Relaxed structures: P21/c Pt5Se4(001) on Fm-3m VH2(110)

3 cells of Pt5Se4(001) on 8 of VH2(110), with [1-10] along [001]; the film is strained by +4.2% and +3.4% in the plane and −3.9% along its normal. The learned potential PET-MAD placed the film on the substrate, for up to three pairs of terminations. DFT then relaxed up to 6 Å on each side of the interface, with the rest of the substrate held and the rest of the film rigid, and the same atoms of each slab alone.

The interface (112 H, 45 Pt, 36 Se and 56 V atoms), relaxed in r2SCAN+rVV10:
249
Lattice="0 8.3635 0 -11.8278 0 0 0 0 38.4" pbc="T T F"
H -10.341 1.002 6.835
H -7.384 1.002 6.835
H -4.427 1.002 6.835
H -1.47 1.002 6.835
H -10.338 3.163 6.831
H -7.381 3.163 6.831
H -4.424 3.163 6.831
H -1.467 3.163 6.831
H -10.341 5.184 6.835
H -7.384 5.184 6.835
H -4.427 5.184 6.835
H -1.47 5.184 6.835
H -10.338 7.345 6.831
H -7.381 7.345 6.831
H -4.424 7.345 6.831
H -1.467 7.345 6.831
V -11.817 4.173 7.257
V -8.86 4.173 7.257
V -5.903 4.173 7.257
V -2.946 4.173 7.257
V -11.817 8.354 7.257
V -8.86 8.354 7.257
V -5.903 8.354 7.257
V -2.946 8.354 7.257
V -10.351 2.089 8.324
V -7.394 2.089 8.324
V -4.437 2.089 8.324
V -1.48 2.089 8.324
V -10.351 6.271 8.324
V -7.394 6.271 8.324
V -4.437 6.271 8.324
V -1.48 6.271 8.324
H -8.872 1.143 8.471
H -5.915 1.143 8.471
H -2.958 1.143 8.471
H -0.001 1.143 8.471
H -8.872 3.031 8.477
H -5.915 3.031 8.477
H -2.958 3.031 8.477
H -0.001 3.031 8.477
H -8.872 5.325 8.471
H -5.915 5.325 8.471
H -2.958 5.325 8.471
H -0.001 5.325 8.471
H -8.872 7.213 8.477
H -5.915 7.213 8.477
H -2.958 7.213 8.477
H -0.001 7.213 8.477
V -8.872 0 9.866
V -5.915 0 9.866
V -2.958 0 9.866
V -0.001 0 9.866
H -10.35 1.062 9.854
H -7.393 1.062 9.854
H -4.436 1.062 9.854
H -1.479 1.062 9.854
H -10.35 3.116 9.854
H -7.393 3.116 9.854
H -4.436 3.116 9.854
H -1.479 3.116 9.854
V -8.872 4.182 9.866
V -5.915 4.182 9.866
V -2.958 4.182 9.866
V -0.001 4.182 9.866
H -10.35 5.243 9.854
H -7.393 5.243 9.854
H -4.436 5.243 9.854
H -1.479 5.243 9.854
H -10.35 7.298 9.854
H -7.393 7.298 9.854
H -4.436 7.298 9.854
H -1.479 7.298 9.854
H -8.871 1.045 11.318
H -5.914 1.045 11.318
H -2.957 1.045 11.318
H 0 1.045 11.318
V -10.349 2.091 11.318
V -7.392 2.091 11.318
V -4.435 2.091 11.318
V -1.479 2.091 11.318
H -8.871 3.136 11.318
H -5.914 3.136 11.318
H -2.957 3.136 11.318
H 0 3.136 11.318
H -8.871 5.227 11.318
H -5.914 5.227 11.318
H -2.957 5.227 11.318
H 0 5.227 11.318
V -10.349 6.273 11.318
V -7.392 6.273 11.318
V -4.435 6.273 11.318
V -1.479 6.273 11.318
H -8.871 7.318 11.318
H -5.914 7.318 11.318
H -2.957 7.318 11.318
H 0 7.318 11.318
H -7.388 0.995 12.729
H -7.403 3.173 12.737
H -10.353 1.042 12.806
H -4.409 1.047 12.791
H -1.452 1.07 12.821
H -10.364 3.106 12.817
H -4.417 3.141 12.791
H -1.472 3.113 12.836
V -8.893 4.191 12.786
V -5.907 4.19 12.782
V -2.93 4.177 12.834
V -0.003 4.176 12.814
H -7.402 5.225 12.775
H -4.418 5.219 12.794
H -1.469 5.239 12.829
H -10.365 5.254 12.84
H -10.357 7.279 12.843
H -7.383 7.322 12.785
H -4.407 7.307 12.793
H -1.459 7.283 12.828
V -8.882 8.347 12.789
V -11.825 8.356 12.809
V -5.885 8.351 12.792
V -2.922 8.358 12.793
V -7.386 2.065 14.146
H -8.861 1.037 14.241
H -5.882 1.068 14.222
H -2.931 1.111 14.216
H -8.872 3.056 14.176
H -5.922 3.075 14.172
H -5.911 5.232 14.236
V -7.369 6.27 14.248
H -2.941 7.244 14.22
H -8.844 7.274 14.246
H -5.902 7.301 14.25
H -11.815 1.018 14.322
V -10.338 2.048 14.329
V -4.432 2.105 14.287
H -11.805 3.105 14.293
H -2.938 3.144 14.338
H -11.806 5.238 14.303
H -8.851 5.244 14.263
H -2.964 5.225 14.326
V -4.453 6.256 14.28
H -11.809 7.263 14.278
V -1.457 2.089 14.361
V -1.471 6.239 14.363
V -10.324 6.269 14.406
H -7.307 1.036 15.54
V -5.822 0.027 15.63
V -2.918 0.015 15.579
V -8.785 4.054 15.592
V -5.937 4.078 15.574
H -7.358 5.168 15.636
V -8.744 8.346 15.634
H -7.334 2.934 15.731
V -11.755 4.168 15.731
H -4.398 7.306 15.689
V -11.712 8.258 15.734
H -4.385 1.108 15.773
H -10.302 3.053 15.817
H -4.486 3.056 15.793
V -3.092 4.201 15.797
H -4.568 5.225 15.784
H -7.281 7.275 15.762
H -1.454 7.308 15.845
H -10.255 1.016 15.872
H -1.397 1.024 15.852
H -1.492 3.151 15.879
H -10.23 5.144 15.861
H -1.487 5.182 15.866
H -10.199 7.275 15.933
Pt -7.728 3.388 17.765
Pt -11.593 6.014 17.832
Pt -3.614 0.273 17.851
Se -7.788 0.883 17.854
Se -3.548 6.124 17.969
Se -3.531 2.783 18.069
Se -11.574 3.572 18.076
Se -11.63 0.081 18.198
Se -7.686 5.805 18.173
Pt -5.772 0.376 19.433
Pt -5.547 3.107 19.488
Pt -9.613 0.305 19.614
Pt -1.659 3.038 19.637
Pt -9.567 3.201 19.604
Pt -5.61 5.851 19.569
Pt -1.708 5.91 19.596
Pt -1.741 0.282 19.684
Pt -9.592 5.92 19.672
Se -3.801 0.555 21.029
Se -7.536 3.376 21.009
Se -11.515 2.718 21.144
Se -3.639 5.516 21.101
Se -11.586 6.141 21.118
Se -7.614 8.337 21.075
Pt -3.653 3.033 21.4
Pt -7.571 5.861 21.4
Pt -11.555 0.244 21.457
Pt -7.598 1.641 23.033
Pt -11.54 4.428 23.033
Pt -3.655 7.216 23.033
Se -9.93 0.808 23.329
Se -2.045 3.595 23.329
Se -5.987 6.383 23.329
Se -5.285 2.485 23.414
Se -9.228 5.273 23.414
Se -1.343 8.061 23.414
Pt -10.887 2.575 24.839
Pt -3.002 5.363 24.839
Pt -6.945 8.151 24.839
Pt -4.346 0.712 24.862
Pt -1.761 1.638 24.878
Pt -8.289 3.5 24.862
Pt -5.703 4.426 24.878
Pt -0.404 6.287 24.862
Pt -9.646 7.214 24.878
Se -7.353 1.731 26.308
Se -11.296 4.519 26.308
Se -3.41 7.306 26.308
Se -10.595 0.622 26.39
Se -2.71 3.41 26.39
Se -6.652 6.198 26.39
Pt -5.046 2.581 26.688
Pt -8.988 5.369 26.688
Pt -1.103 8.156 26.688
Pt -8.989 1.182 28.293
Pt -1.104 3.97 28.293
Pt -5.047 6.758 28.293
Se -4.989 0.869 28.615
Se -1.074 1.505 28.61
Se -8.931 3.657 28.615
Se -5.016 4.293 28.61
Se -1.046 6.445 28.615
Se -8.959 7.08 28.61
Pt -2.972 1.104 30.098
Pt -10.947 1.192 30.131
Pt -7.043 1.16 30.06
Pt -10.986 3.948 30.06
Pt -6.915 3.892 30.098
Pt -3.062 3.98 30.131
Pt -10.857 6.68 30.098
Pt -3.1 6.736 30.06
Pt -7.005 6.768 30.131
Se -8.963 1.458 31.596
Se -1.078 4.245 31.596
Se -5.021 7.033 31.596
Se -1.077 0.771 31.724
Pt -5.005 1.125 31.691
Se -5.019 3.559 31.724
Pt -8.948 3.913 31.691
Se -8.962 6.347 31.724
Pt -1.062 6.7 31.691

The strained slab of P21/c Pt5Se4(001) alone (45 Pt and 36 Se atoms), relaxed in r2SCAN+rVV10:
81
Lattice="0 8.3635 0 -11.8278 0 0 0 0 26.88" pbc="T T F"
Se -7.458 0.525 6.515
Se -11.401 3.313 6.515
Se -3.516 6.101 6.515
Pt -3.551 0.17 6.567
Pt -7.493 2.958 6.567
Pt -11.436 5.746 6.567
Se -3.564 2.623 6.658
Se -7.507 5.411 6.658
Se -11.449 8.198 6.658
Pt -9.442 0.117 8.135
Pt -1.557 2.904 8.135
Pt -5.5 5.692 8.135
Pt -1.524 0.127 8.228
Pt -5.562 0.194 8.167
Pt -5.467 2.914 8.228
Pt -9.505 2.982 8.167
Pt -9.41 5.702 8.228
Pt -1.62 5.77 8.167
Se -3.544 0.443 9.685
Se -11.418 2.608 9.654
Se -7.487 3.231 9.685
Se -3.533 5.396 9.654
Se -11.429 6.018 9.685
Se -7.475 8.184 9.654
Pt -11.376 0.139 9.983
Pt -3.491 2.927 9.983
Pt -7.434 5.714 9.983
Pt -7.45 1.523 11.613
Pt -11.392 4.311 11.613
Pt -3.507 7.099 11.613
Se -9.782 0.69 11.909
Se -1.897 3.478 11.909
Se -5.839 6.266 11.909
Se -5.137 2.368 11.994
Se -9.08 5.156 11.994
Se -1.195 7.943 11.994
Pt -4.198 0.594 13.442
Pt -10.739 2.458 13.419
Pt -8.141 3.382 13.442
Pt -2.854 5.246 13.419
Pt -0.256 6.17 13.442
Pt -6.797 8.034 13.419
Pt -1.612 1.521 13.458
Pt -5.555 4.309 13.458
Pt -9.498 7.096 13.458
Se -7.205 1.613 14.888
Se -11.148 4.401 14.888
Se -3.262 7.189 14.888
Se -10.447 0.505 14.971
Se -2.562 3.292 14.971
Se -6.504 6.08 14.971
Pt -4.898 2.463 15.269
Pt -8.84 5.251 15.269
Pt -0.955 8.039 15.269
Pt -8.841 1.064 16.873
Pt -0.956 3.852 16.873
Pt -4.899 6.64 16.873
Se -4.84 0.751 17.195
Se -0.926 1.387 17.19
Se -8.783 3.539 17.195
Se -4.868 4.175 17.19
Se -0.898 6.327 17.195
Se -8.811 6.963 17.19
Pt -6.895 1.042 18.64
Pt -10.837 3.83 18.64
Pt -2.952 6.618 18.64
Pt -2.824 0.986 18.679
Pt -10.799 1.075 18.712
Pt -6.767 3.774 18.679
Pt -2.914 3.863 18.712
Pt -10.709 6.562 18.679
Pt -6.857 6.65 18.712
Se -8.815 1.34 20.176
Se -0.93 4.128 20.176
Se -4.873 6.916 20.176
Se -0.928 0.654 20.305
Pt -4.857 1.007 20.272
Se -4.871 3.442 20.305
Pt -8.8 3.795 20.272
Se -8.814 6.23 20.305
Pt -0.914 6.583 20.272
